Relaxed surfaces of RaCoO3 (C2/m)

Miller indices refer to the conventional cell with roughly a = 9.9 Å, b = 5.7 Å, c = 14.7 Å, beta = 103.4°. A slab's termination, or an adsorbate's site, needn't be the most stable one. Unless it was free, the lattice is the bulk crystal's, which may come from another functional.

A (11-1) slab (12 Co, 36 O and 12 Ra atoms, net moment 12 μB), relaxed in r2SCAN:
60
Lattice="5.7421 0 0 0 14.2936 0 0 0 25.6315" pbc="T T F"
Ra 0 12.421 8.238
O 2.871 12.705 8.243
Ra 2.871 0.991 9.139
Ra 0 8.034 9.057
O 2.871 7.926 9.209
O 0 0.735 9.29
O 1.637 10.507 9.36
O 4.106 10.507 9.36
O 1.19 3.355 9.533
O 4.552 3.355 9.533
Co 2.871 11.85 9.801
Co 0 4.706 10.057
O 1.348 5.907 10.259
O 4.394 5.907 10.259
Co 2.871 9.464 10.275
Co 0 2.283 10.403
O 1.38 12.982 10.476
O 4.362 12.982 10.476
Co 2.871 7.035 10.826
Co 0 14.217 11.009
O 1.652 8.413 11.23
O 4.09 8.413 11.23
O 1.238 1.268 11.375
O 4.504 1.268 11.375
O 2.871 10.928 11.485
O 0 3.789 11.599
Ra 2.871 3.836 11.731
Ra 0 10.923 11.856
Ra 0 6.547 12.841
O 2.871 6.463 12.78
Ra 2.871 13.53 12.791
O 0 13.614 12.852
Ra 2.871 9.154 13.776
Ra 0 1.947 13.9
O 2.871 1.994 14.032
O 0 9.149 14.147
O 1.633 4.516 14.256
O 4.109 4.516 14.256
O 1.219 11.664 14.401
O 4.523 11.664 14.401
Co 2.871 5.86 14.623
Co 0 13.042 14.805
Co 2.871 3.501 15.228
O 1.491 7.095 15.156
O 4.252 7.095 15.156
Co 0 10.613 15.356
O 1.523 14.17 15.373
O 4.22 14.17 15.373
Co 2.871 1.077 15.574
Co 0 8.227 15.83
O 1.681 2.428 16.098
O 4.061 2.428 16.098
O 2.871 5.048 16.341
O 1.234 9.57 16.271
O 4.508 9.57 16.271
O 0 12.151 16.422
Ra 0 4.792 16.493
Ra 2.871 12.043 16.575
O 0 7.372 17.389
Ra 2.871 7.656 17.393

A (11-1) slab with Cl added as an adsorbate (1 Cl, 12 Co, 36 O and 12 Ra atoms, net moment 13 μB), relaxed in r2SCAN with the first 36 atoms held:
61
Lattice="5.7421 0 0 0 14.2936 0 0 0 25.6315" pbc="T T F"
Ra 0 12.421 6.988
O 2.871 12.705 6.993
Ra 0 8.034 7.807
Ra 2.871 0.991 7.889
O 0 0.735 8.04
O 2.871 7.926 7.959
O 1.637 10.507 8.11
O 4.106 10.507 8.11
O 1.19 3.355 8.283
O 4.552 3.355 8.283
Co 2.871 11.85 8.551
Co 0 4.706 8.807
O 1.348 5.907 9.009
O 4.394 5.907 9.009
Co 2.871 9.464 9.025
Co 0 2.283 9.153
O 1.38 12.982 9.226
O 4.362 12.982 9.226
Co 2.871 7.035 9.576
Co 0 14.217 9.759
O 1.652 8.413 9.98
O 4.09 8.413 9.98
O 1.238 1.268 10.125
O 4.504 1.268 10.125
O 2.871 10.928 10.235
O 0 3.789 10.349
Ra 2.871 3.836 10.481
Ra 0 10.923 10.606
O 2.871 6.463 11.53
Ra 2.871 13.53 11.541
Ra 0 6.547 11.591
O 0 13.614 11.602
Ra 2.871 9.154 12.526
Ra 0 1.947 12.65
O 2.871 1.994 12.782
O 0 9.149 12.897
O 1.638 4.521 13.043
O 4.11 4.527 13.044
O 1.214 11.668 13.137
O 4.526 11.672 13.137
Co 2.872 5.883 13.437
Co 0 13.036 13.541
O 1.475 7.079 13.887
O 4.25 7.092 13.889
Co 2.873 3.501 13.994
Co 0 10.616 14.088
O 1.52 14.184 14.108
O 4.223 14.188 14.111
Co 2.871 1.068 14.315
Co 0.002 8.215 14.567
O 1.682 2.418 14.849
O 4.063 2.423 14.846
O 1.228 9.558 14.966
O 4.52 9.564 14.967
O 2.871 5.036 15.114
O 0.001 12.153 15.13
Ra 0.002 4.789 15.303
Ra 2.872 12.013 15.546
O 5.739 7.402 16.105
Ra 2.871 7.838 16.373
Cl 2.883 10.331 18.152

A (11-1) slab with Cl added as an adsorbate (1 Cl, 12 Co, 36 O and 12 Ra atoms, net moment 13 μB), relaxed in r2SCAN with the first 36 atoms held:
61
Lattice="5.7421 0 0 0 14.2936 0 0 0 25.6315" pbc="T T F"
Ra 0 12.421 6.988
O 2.871 12.705 6.993
Ra 0 8.034 7.807
Ra 2.871 0.991 7.889
O 0 0.735 8.04
O 2.871 7.926 7.959
O 1.637 10.507 8.11
O 4.106 10.507 8.11
O 1.19 3.355 8.283
O 4.552 3.355 8.283
Co 2.871 11.85 8.551
Co 0 4.706 8.807
O 1.348 5.907 9.009
O 4.394 5.907 9.009
Co 2.871 9.464 9.025
Co 0 2.283 9.153
O 1.38 12.982 9.226
O 4.362 12.982 9.226
Co 2.871 7.035 9.576
Co 0 14.217 9.759
O 1.652 8.413 9.98
O 4.09 8.413 9.98
O 1.238 1.268 10.125
O 4.504 1.268 10.125
O 2.871 10.928 10.235
O 0 3.789 10.349
Ra 2.871 3.836 10.481
Ra 0 10.923 10.606
O 2.871 6.463 11.53
Ra 2.871 13.53 11.541
Ra 0 6.547 11.591
O 0 13.614 11.602
Ra 2.871 9.154 12.526
Ra 0 1.947 12.65
O 2.871 1.994 12.782
O 0 9.149 12.897
O 1.594 4.549 12.98
O 4.089 4.51 12.989
O 4.536 11.648 13.121
O 1.23 11.688 13.116
Co 2.853 5.865 13.35
Co 5.741 13.05 13.533
Co 2.85 3.502 13.942
O 1.523 7.124 13.897
O 4.275 7.076 13.903
O 4.293 14.14 13.958
O 1.499 14.212 13.99
Co 0.004 10.614 14.08
Co 2.872 1.112 14.468
Co 5.73 8.228 14.572
O 4.054 2.444 14.838
O 1.675 2.498 14.824
O 4.486 9.546 15.006
O 1.219 9.576 15.002
O 2.853 5.054 15.052
O 0.002 12.125 15.126
Ra 5.725 4.777 15.259
Ra 2.876 12.084 15.368
O 0.007 7.38 16.113
Ra 2.875 7.673 16.146
Cl 2.895 0.537 16.697

A (11-1) slab with Cl added as an adsorbate (1 Cl, 12 Co, 36 O and 12 Ra atoms, net moment 10.7 μB), relaxed in r2SCAN with the first 36 atoms held:
61
Lattice="5.7421 0 0 0 14.2936 0 0 0 25.6315" pbc="T T F"
Ra 0 12.421 6.988
O 2.871 12.705 6.993
Ra 0 8.034 7.807
Ra 2.871 0.991 7.889
O 0 0.735 8.04
O 2.871 7.926 7.959
O 1.637 10.507 8.11
O 4.106 10.507 8.11
O 1.19 3.355 8.283
O 4.552 3.355 8.283
Co 2.871 11.85 8.551
Co 0 4.706 8.807
O 1.348 5.907 9.009
O 4.394 5.907 9.009
Co 2.871 9.464 9.025
Co 0 2.283 9.153
O 1.38 12.982 9.226
O 4.362 12.982 9.226
Co 2.871 7.035 9.576
Co 0 14.217 9.759
O 1.652 8.413 9.98
O 4.09 8.413 9.98
O 1.238 1.268 10.125
O 4.504 1.268 10.125
O 2.871 10.928 10.235
O 0 3.789 10.349
Ra 2.871 3.836 10.481
Ra 0 10.923 10.606
O 2.871 6.463 11.53
Ra 2.871 13.53 11.541
Ra 0 6.547 11.591
O 0 13.614 11.602
Ra 2.871 9.154 12.526
Ra 0 1.947 12.65
O 2.871 1.994 12.782
O 0 9.149 12.897
O 1.637 4.521 13.016
O 4.105 4.521 13.016
O 1.22 11.668 13.153
O 4.523 11.668 13.153
Co 2.871 5.88 13.371
Co 0 13.04 13.557
O 1.515 7.131 13.87
O 4.227 7.131 13.87
Co 2.871 3.512 13.965
Co 0 10.609 14.109
O 1.526 14.171 14.121
O 4.216 14.171 14.121
Co 2.871 1.08 14.325
Co 0 8.201 14.55
O 1.682 2.424 14.837
O 4.06 2.424 14.837
O 2.871 5.058 15.018
O 1.225 9.566 15
O 4.517 9.566 15
O 0 12.149 15.166
Ra 2.871 12.039 15.357
Ra 0 4.583 15.708
O 0 7.368 16.059
Ra 2.871 7.574 16.276
Cl 2.871 4.997 17.973
